Relaxed structures: I4/mmm In(101) on Pm-3m NiAl(110)

5 cells of In(101) on 4 of NiAl(110), with [10-1] along [001]; the film is strained by −0.9% and −2.2% in the plane and +2.7% along its normal. The learned potential PET-MAD placed the film on the substrate, for up to three pairs of terminations. DFT then relaxed up to 6 Å on each side of the interface, with the rest of the substrate held and the rest of the film rigid, and the same atoms of each slab alone.

The interface (Al24In25Ni24), relaxed in r2SCAN+rVV10:
73
Lattice="-5.7145 0 0 -2.8572 -8.0815 0 0 0 38.4" pbc="T T F"
Al -7.144 -8.078 7.238
Al -4.286 -8.078 7.238
Al -4.286 -4.037 7.238
Al -1.429 -4.037 7.238
Ni -5.715 -6.059 7.376
Ni -2.857 -6.059 7.376
Ni -5.715 -2.018 7.376
Ni -2.857 -2.018 7.376
Al -7.144 -6.061 9.299
Al -4.287 -6.061 9.299
Al -4.287 -2.02 9.299
Al -1.429 -2.02 9.299
Ni -5.715 -4.041 9.353
Ni -2.858 -4.041 9.353
Ni -2.858 0 9.353
Ni -0.001 0 9.353
Ni -5.714 -6.061 11.322
Ni -2.857 -6.061 11.322
Al -4.286 -4.041 11.33
Al -1.429 -4.041 11.33
Ni -5.714 -2.021 11.322
Ni -2.857 -2.021 11.322
Al -4.286 0 11.33
Al -1.429 0 11.33
Ni -2.857 -8.076 13.347
Ni -5.715 -4.038 13.349
Ni -2.858 -4.046 13.345
Ni -2.86 -0.002 13.348
Al -7.142 -6.061 13.366
Al -4.29 -6.061 13.364
Al -4.287 -2.021 13.356
Al -1.429 -2.021 13.355
Al -7.146 -8.079 15.378
Al -4.292 -8.079 15.379
Ni -5.714 -6.061 15.409
Ni -2.863 -6.066 15.41
Al -7.145 -4.048 15.378
Al -4.285 -4.046 15.376
Ni -5.723 -2.024 15.389
Ni -2.854 -2.02 15.386
Ni -5.719 -8.068 17.389
Al -7.149 -6.085 17.418
Al -4.287 -6.049 17.449
Ni -5.708 -4.057 17.374
Ni -2.857 -4.04 17.382
Al -4.287 -2.016 17.355
Al -1.433 -2.032 17.39
Ni -0.019 -0.012 17.379
In -7.05 -4.155 19.637
In -4.244 -3.572 19.724
In -4.341 -0.297 19.707
In -1.516 -0.06 19.673
In -3.06 -5.985 21.169
In -1.365 -2.148 21.907
In -4.529 -0.452 22.743
In -4.004 -3.491 22.872
In -6.628 -5.05 22.984
In -4.614 -7.465 23.152
In -7.535 -7.428 25.732
In -4.678 -5.812 25.732
In -1.821 -4.195 25.732
In -4.678 -2.579 25.732
In -1.821 -0.963 25.732
In -5.654 -7.435 28.452
In -2.797 -5.818 28.452
In -5.654 -4.202 28.452
In -2.797 -2.586 28.452
In -5.654 -0.97 28.452
In -3.773 -7.426 31.204
In -6.63 -5.809 31.204
In -3.773 -4.193 31.204
In -0.916 -2.577 31.204
In -3.773 -0.961 31.204

The strained slab of I4/mmm In(101) alone (In25), relaxed in r2SCAN+rVV10:
25
Lattice="-5.7145 0 0 -2.8572 -8.0815 0 0 0 24" pbc="T T F"
In -5.984 -7.489 6.52
In -3.127 -5.873 6.52
In -5.984 -4.257 6.52
In -3.127 -2.641 6.52
In -5.984 -1.024 6.52
In -4.006 -7.466 9.233
In -6.864 -5.85 9.233
In -4.006 -4.234 9.233
In -1.149 -2.618 9.233
In -4.006 -1.001 9.233
In -7.81 -7.425 11.98
In -4.953 -5.808 11.98
In -2.095 -4.192 11.98
In -4.953 -2.576 11.98
In -2.095 -0.959 11.98
In -5.929 -7.431 14.701
In -3.071 -5.815 14.701
In -5.929 -4.199 14.701
In -3.071 -2.582 14.701
In -5.929 -0.966 14.701
In -4.047 -7.422 17.453
In -6.904 -5.806 17.453
In -4.047 -4.19 17.453
In -1.19 -2.573 17.453
In -4.047 -0.957 17.453
